Relaxed structures: P42/nmc HfO2(101) on Pmc21 AlInN2(010) [wurtzite (10-10)]

3 cells of HfO2(101) on 4 of AlInN2(010), with [10-1] along [100]; the film is strained by +5.0% and +0.4% in the plane and −2.5% along its normal. The learned potential PET-MAD placed the film on the substrate, for up to three pairs of terminations. DFT then relaxed up to 6 Å on each side of the interface, with the rest of the substrate held and the rest of the film rigid, and the same atoms of each slab alone.

The interface (32 Al, 42 Hf, 32 In, 64 N and 84 O atoms), relaxed in r2SCAN+rVV10:
254
Lattice="6.5761 0 0 0 10.7364 0 0 0 56" pbc="T T F"
N 0 3.134 7.279
N 3.288 3.134 7.279
N 0 8.502 7.279
N 3.288 8.502 7.279
In 3.286 5.17 7.437
In 6.574 5.17 7.437
In 3.286 10.538 7.437
In 6.574 10.538 7.437
Al 1.645 2.661 8.062
Al 4.933 2.661 8.062
Al 1.645 8.029 8.062
Al 4.933 8.029 8.062
N 1.642 0.783 8.301
N 4.93 0.783 8.301
N 1.642 6.151 8.301
N 4.93 6.151 8.301
N 1.643 3.475 9.826
N 4.931 3.475 9.826
N 1.643 8.843 9.826
N 4.931 8.843 9.826
Al 1.644 5.346 10.041
Al 4.932 5.346 10.041
Al 1.644 10.714 10.041
Al 4.932 10.714 10.041
N 3.287 0.509 10.857
N 6.575 0.509 10.857
In 3.287 2.694 10.921
In 6.575 2.694 10.921
N 3.287 5.878 10.857
N 6.575 5.878 10.857
In 3.287 8.062 10.921
In 6.575 8.062 10.921
N 0 3.183 13.031
N 3.288 3.183 13.031
In 0 5.364 12.952
In 3.288 5.364 12.952
N 0 8.551 13.031
N 3.288 8.551 13.031
In 0 10.732 12.952
In 3.288 10.732 12.952
Al 1.644 2.673 13.895
Al 4.932 2.673 13.895
Al 1.644 8.041 13.895
Al 4.932 8.041 13.895
N 1.644 0.796 14.047
N 4.932 0.796 14.047
N 1.644 6.165 14.047
N 4.932 6.165 14.047
N 1.644 3.481 15.591
N 4.932 3.481 15.591
N 1.644 8.849 15.591
N 4.932 8.849 15.591
Al 1.644 5.357 15.743
Al 4.932 5.357 15.743
Al 1.644 10.725 15.743
Al 4.932 10.725 15.743
N 0 0.499 16.607
N 3.288 0.499 16.607
N 0 5.867 16.607
N 3.288 5.867 16.607
In 0 2.68 16.686
In 3.288 2.68 16.686
In 0 8.048 16.686
In 3.288 8.048 16.686
In 0 5.364 18.714
In 3.288 5.364 18.714
In 0 10.732 18.714
In 3.288 10.732 18.714
N 0 3.183 18.793
N 3.288 3.183 18.793
N 0 8.551 18.793
N 3.288 8.551 18.793
Al 1.644 2.673 19.657
Al 4.932 2.673 19.657
Al 1.644 8.041 19.657
Al 4.932 8.041 19.657
N 1.644 0.796 19.809
N 4.932 0.796 19.809
N 1.644 6.165 19.809
N 4.932 6.165 19.809
N 1.644 3.481 21.353
N 4.932 3.481 21.353
N 1.644 8.849 21.353
N 4.932 8.849 21.353
Al 1.644 5.357 21.506
Al 4.932 5.357 21.506
Al 1.644 10.725 21.506
Al 4.932 10.725 21.506
N 0 0.499 22.369
N 3.288 0.499 22.369
In 0 2.68 22.449
In 3.288 2.68 22.449
N 0 5.867 22.369
N 3.288 5.867 22.369
In 0 8.048 22.449
In 3.288 8.048 22.449
In 0.016 0.029 24.516
In 3.306 0.009 24.512
N 3.292 3.202 24.505
In 0.001 5.378 24.509
In 3.288 5.388 24.496
N 3.311 8.563 24.538
N 6.562 8.576 24.499
N 6.562 3.192 24.553
Al 1.63 8.059 25.313
Al 1.661 2.707 25.355
Al 4.904 2.679 25.381
Al 4.957 8.053 25.384
N 1.679 0.843 25.622
N 1.645 6.192 25.613
N 4.931 6.18 25.611
N 4.938 0.802 25.66
N 1.54 8.926 26.918
N 1.748 3.533 27.021
N 4.79 3.502 27.069
N 5.043 8.845 27.11
Al 1.722 5.373 27.38
Al 4.845 5.385 27.358
Al 1.591 10.733 27.355
Al 5.057 10.706 27.42
In 0.013 2.824 27.935
In 3.22 8.171 27.924
In 3.244 2.376 27.98
In 0.07 7.785 28.003
N 6.565 5.667 28.205
N 3.346 0.213 28.321
N 0.057 0.693 28.26
N 3.301 6.062 28.282
O 1.649 8.239 29.559
O 2.055 2.152 29.747
O 5.982 3.32 29.921
O 5.505 7.272 30.216
O 5.45 10.382 30.437
O 1.764 5.098 30.493
Hf 6.313 5.307 30.455
Hf 0.089 1.437 30.624
Hf 3.402 10.709 30.583
Hf 3.043 6.822 30.756
Hf 0.132 8.792 30.907
Hf 2.886 3.441 31.1
O 4.241 5.073 31.179
O 4.114 1.748 31.305
O 3.558 8.792 31.302
O 1.372 10.568 31.323
O 1.233 7.204 31.753
O 1.149 2.895 31.882
O 6.183 1.188 32.629
O 6.349 5.177 32.662
O 6.125 8.84 32.831
O 3.542 6.864 32.899
O 3.38 3.445 33.147
O 3.389 10.638 33.065
Hf 4.429 1.556 33.539
Hf 4.495 5.185 33.535
Hf 4.128 8.782 33.465
Hf 0.876 6.963 33.715
Hf 0.911 10.604 33.678
Hf 0.974 3.478 33.77
O 1.878 8.749 34.105
O 1.711 1.616 34.248
O 1.814 5.245 34.23
O 5.632 3.353 34.438
O 5.593 6.877 34.495
O 5.618 10.624 34.554
O 4.03 1.611 35.59
O 4.03 5.19 35.59
O 4.03 8.769 35.59
O 1.268 3.397 35.92
O 1.268 6.975 35.92
O 1.268 10.554 35.92
Hf 2.164 1.609 36.403
Hf 2.164 5.188 36.403
Hf 2.164 8.767 36.403
Hf 5.33 3.401 36.542
Hf 5.33 6.98 36.542
Hf 5.33 10.559 36.542
O 6.222 1.613 37.029
O 6.222 5.191 37.029
O 6.222 8.77 37.029
O 3.462 3.394 37.353
O 3.462 6.973 37.353
O 3.462 10.552 37.353
O 1.902 1.611 38.449
O 1.902 5.19 38.449
O 1.902 8.769 38.449
O 5.715 3.397 38.778
O 5.715 6.975 38.778
O 5.715 10.554 38.778
Hf 0.035 1.609 39.261
Hf 0.035 5.188 39.261
Hf 0.035 8.767 39.261
Hf 3.201 3.401 39.4
Hf 3.201 6.98 39.4
Hf 3.201 10.559 39.4
O 4.094 1.613 39.887
O 4.094 5.191 39.887
O 4.094 8.77 39.887
O 1.334 3.394 40.211
O 1.334 6.973 40.211
O 1.334 10.552 40.211
O 6.349 1.611 41.306
O 6.349 5.19 41.306
O 6.349 8.769 41.306
O 3.587 3.397 41.636
O 3.587 6.975 41.636
O 3.587 10.554 41.636
Hf 4.483 1.609 42.119
Hf 4.483 5.188 42.119
Hf 4.483 8.767 42.119
Hf 1.073 3.401 42.258
Hf 1.073 6.98 42.258
Hf 1.073 10.559 42.258
O 1.965 1.613 42.745
O 1.965 5.191 42.745
O 1.965 8.77 42.745
O 5.782 3.394 43.069
O 5.782 6.973 43.069
O 5.782 10.552 43.069
O 4.211 1.605 44.172
O 4.211 5.184 44.172
O 4.211 8.763 44.172
O 1.426 3.4 44.474
O 1.426 6.979 44.474
O 1.426 10.558 44.474
Hf 2.328 1.612 44.941
Hf 2.328 5.191 44.941
Hf 2.328 8.77 44.941
Hf 5.43 3.4 45.151
Hf 5.43 6.979 45.151
Hf 5.43 10.558 45.151
O 6.345 1.611 45.647
O 6.345 5.19 45.647
O 6.345 8.769 45.647
O 3.557 3.393 45.94
O 3.557 6.972 45.94
O 3.557 10.551 45.94
O 1.99 1.603 46.949
O 1.99 5.182 46.949
O 1.99 8.761 46.949
O 5.766 3.398 47.346
O 5.766 6.977 47.346
O 5.766 10.555 47.346
Hf 0.201 1.611 47.775
Hf 0.201 5.19 47.775
Hf 0.201 8.769 47.775
Hf 3.217 3.395 47.999
Hf 3.217 6.974 47.999
Hf 3.217 10.553 47.999
O 4.023 1.607 48.61
O 4.023 5.186 48.61
O 4.023 8.764 48.61
O 1.303 3.391 48.724
O 1.303 6.97 48.724
O 1.303 10.549 48.724

The strained slab of P42/nmc HfO2(101) alone (42 Hf and 84 O atoms), relaxed in r2SCAN+rVV10:
126
Lattice="6.5761 0 0 0 10.7364 0 0 0 32" pbc="T T F"
O 1.949 1.614 6.628
O 1.949 5.191 6.629
O 1.949 8.771 6.63
O 5.801 3.401 6.74
O 5.802 6.98 6.738
O 5.801 10.559 6.739
Hf 0.031 1.611 7.353
Hf 0.029 5.19 7.352
Hf 0.029 8.769 7.352
Hf 3.053 3.4 7.566
Hf 3.052 6.978 7.566
Hf 3.053 10.557 7.566
O 4.076 1.61 7.997
O 4.078 5.19 7.995
O 4.078 8.768 7.995
O 1.253 3.401 8.384
O 1.252 6.981 8.384
O 1.253 10.562 8.384
O 6.271 1.614 9.409
O 6.272 5.192 9.408
O 6.272 8.772 9.408
O 3.469 3.401 9.685
O 3.468 6.979 9.686
O 3.469 10.556 9.686
Hf 4.39 1.61 10.184
Hf 4.391 5.189 10.184
Hf 4.391 8.767 10.184
Hf 0.919 3.399 10.393
Hf 0.92 6.978 10.393
Hf 0.92 10.557 10.393
O 1.828 1.611 10.859
O 1.827 5.189 10.86
O 1.827 8.768 10.86
O 5.607 3.404 11.159
O 5.608 6.983 11.159
O 5.607 10.561 11.159
O 4.039 1.614 12.261
O 4.039 5.193 12.261
O 4.039 8.772 12.261
O 1.277 3.399 12.59
O 1.277 6.978 12.59
O 1.277 10.557 12.59
Hf 2.173 1.612 13.073
Hf 2.173 5.191 13.073
Hf 2.173 8.769 13.073
Hf 5.339 3.404 13.212
Hf 5.339 6.983 13.212
Hf 5.339 10.561 13.212
O 6.231 1.615 13.699
O 6.231 5.194 13.699
O 6.231 8.773 13.699
O 3.471 3.397 14.024
O 3.471 6.976 14.024
O 3.471 10.555 14.024
O 1.911 1.614 15.119
O 1.911 5.193 15.119
O 1.911 8.772 15.119
O 5.724 3.399 15.448
O 5.724 6.978 15.448
O 5.724 10.557 15.448
Hf 0.045 1.612 15.931
Hf 0.045 5.191 15.931
Hf 0.045 8.769 15.931
Hf 3.21 3.404 16.07
Hf 3.21 6.983 16.07
Hf 3.21 10.561 16.07
O 4.103 1.615 16.557
O 4.103 5.194 16.557
O 4.103 8.773 16.557
O 1.343 3.397 16.882
O 1.343 6.976 16.882
O 1.343 10.555 16.882
O 6.358 1.614 17.977
O 6.358 5.193 17.977
O 6.358 8.772 17.977
O 3.596 3.399 18.306
O 3.596 6.978 18.306
O 3.596 10.557 18.306
Hf 4.492 1.612 18.789
Hf 4.492 5.191 18.789
Hf 4.492 8.769 18.789
Hf 1.082 3.404 18.928
Hf 1.082 6.983 18.928
Hf 1.082 10.561 18.928
O 1.974 1.615 19.415
O 1.974 5.194 19.415
O 1.974 8.773 19.415
O 5.791 3.397 19.74
O 5.791 6.976 19.74
O 5.791 10.555 19.74
O 4.22 1.608 20.843
O 4.22 5.187 20.843
O 4.22 8.765 20.843
O 1.435 3.403 21.144
O 1.435 6.982 21.144
O 1.435 10.561 21.144
Hf 2.337 1.615 21.611
Hf 2.337 5.194 21.611
Hf 2.337 8.773 21.611
Hf 5.439 3.403 21.821
Hf 5.439 6.982 21.821
Hf 5.439 10.56 21.821
O 6.354 1.614 22.317
O 6.354 5.193 22.317
O 6.354 8.772 22.317
O 3.566 3.396 22.61
O 3.566 6.975 22.61
O 3.566 10.553 22.61
O 1.999 1.606 23.619
O 1.999 5.185 23.619
O 1.999 8.764 23.619
O 5.775 3.401 24.016
O 5.775 6.979 24.016
O 5.775 10.558 24.016
Hf 0.21 1.614 24.445
Hf 0.21 5.193 24.445
Hf 0.21 8.771 24.445
Hf 3.227 3.398 24.669
Hf 3.227 6.977 24.669
Hf 3.227 10.556 24.669
O 4.032 1.61 25.28
O 4.032 5.188 25.28
O 4.032 8.767 25.28
O 1.312 3.394 25.395
O 1.312 6.973 25.395
O 1.312 10.552 25.395
